Relaxed structures: C2/c YNbO4(010) on Fm-3m SrO(100)

1 cell of YNbO4(010) on 2 of SrO(100), with [101] along [001]; the film is strained by +4.0% and −4.6% in the plane and +0.7% along its normal. The learned potential PET-MAD placed the film on the substrate, for up to three pairs of terminations. DFT then relaxed up to 6 Å on each side of the interface, with the rest of the substrate held and the rest of the film rigid, and the same atoms of each slab alone.

The interface (8 Nb, 46 O, 14 Sr and 8 Y atoms), relaxed in r2SCAN+rVV10:
76
Lattice="3.6408 3.6408 0 -3.6408 3.6408 0 0 0 51.84" pbc="T T F"
Sr 0 0 6.593
Sr 0 3.641 6.593
O -1.822 5.457 6.663
O 1.819 5.457 6.663
O -0.001 0.001 9.144
Sr -1.82 1.822 9.143
Sr 1.821 1.822 9.143
O -0.001 3.642 9.144
Sr 0 0 11.724
O -1.82 1.82 11.724
O 1.82 1.82 11.724
Sr 0 3.641 11.724
O 0 0 14.299
Sr -1.82 1.82 14.299
Sr 1.82 1.82 14.299
O 0 3.641 14.299
Sr 0 0 16.873
O -1.82 1.82 16.873
O 1.82 1.82 16.873
Sr 0 3.641 16.873
Sr -1.814 5.467 19.429
Sr 1.815 5.456 19.423
O 0.017 0.017 19.466
O -0.002 3.626 19.451
O -1.704 5.5 21.753
Sr -0.003 0.012 22.086
Sr -0.039 3.637 22.106
O 1.837 5.41 22.566
O -2.189 3.989 24.174
O 1.116 3.265 24.269
Y 1.617 5.45 24.883
Nb 1.5 1.794 25.305
O -0.343 5.71 25.863
O -0.204 1.566 26.171
O -1.826 3.538 26.786
O 1.338 3.633 26.863
Nb -0.248 3.446 27.816
Y 3.415 3.5 27.807
O 0.012 1.91 28.848
O -0.464 5.043 28.765
O -2.301 3.192 29.574
O 1.894 3.746 29.573
Y 1.621 1.65 30.543
Nb 1.62 5.29 30.588
O -0.436 1.893 31.558
O 0.035 5.05 31.56
O 1.856 3.23 32.297
O -2.257 3.714 32.3
Y -0.2 3.47 33.315
Nb 3.441 3.469 33.27
O -0.479 1.372 34.282
O 0.073 5.566 34.284
O 1.34 3.192 35.077
O -1.747 3.746 35.075
Y 1.621 5.291 36.045
Nb 1.62 1.649 36.09
O 0.035 1.409 37.062
O -0.436 5.534 37.06
O -1.785 3.23 37.8
O 1.384 3.714 37.802
Nb -0.2 3.469 38.772
Y 3.441 3.47 38.817
O 0.073 1.926 39.786
O -0.479 5.013 39.785
O -2.298 3.208 40.581
O 1.891 3.731 40.581
Y 1.619 1.65 41.564
Nb 1.618 5.29 41.571
O -0.436 1.857 42.539
O 0.032 5.082 42.54
O 1.78 3.243 43.354
O -2.184 3.698 43.355
Y -0.202 3.471 44.271
Nb 3.439 3.47 44.266
O -0.315 1.375 45.248
O -0.086 5.567 45.251

The strained slab of C2/c YNbO4(010) alone (8 Nb, 32 O and 8 Y atoms), relaxed in r2SCAN+rVV10:
48
Lattice="3.6408 3.6408 0 -3.6408 3.6408 0 0 0 34.56" pbc="T T F"
O 1.518 3.194 6.727
O -1.901 3.769 6.728
Nb 1.63 1.661 7.721
Y 1.63 5.301 7.681
O -0.043 1.448 8.619
O -0.338 5.514 8.618
O -1.784 3.292 9.421
O 1.403 3.668 9.42
Nb -0.19 3.479 10.387
Y 3.45 3.48 10.4
O 0.071 1.923 11.384
O -0.454 5.035 11.383
O -2.289 3.202 12.173
O 1.905 3.755 12.171
Y 1.632 1.659 13.142
Nb 1.632 5.3 13.187
O -0.424 1.902 14.156
O 0.047 5.06 14.158
O 1.867 3.24 14.896
O -2.245 3.723 14.899
Y -0.189 3.48 15.913
Nb 3.452 3.479 15.869
O -0.468 1.382 16.881
O 0.085 5.576 16.883
O 1.352 3.202 17.675
O -1.736 3.755 17.674
Y 1.632 5.3 18.644
Nb 1.632 1.659 18.689
O 0.047 1.419 19.661
O -0.424 5.543 19.659
O -1.773 3.24 20.398
O 1.396 3.723 20.401
Nb -0.189 3.479 21.371
Y 3.452 3.48 21.415
O 0.085 1.935 22.385
O -0.468 5.023 22.383
O -2.286 3.217 23.179
O 1.902 3.74 23.18
Y 1.631 1.659 24.163
Nb 1.63 5.3 24.17
O -0.424 1.867 25.137
O 0.044 5.091 25.139
O 1.792 3.252 25.953
O -2.172 3.707 25.954
Y -0.19 3.481 26.869
Nb 3.45 3.479 26.864
O -0.304 1.384 27.847
O -0.075 5.576 27.849
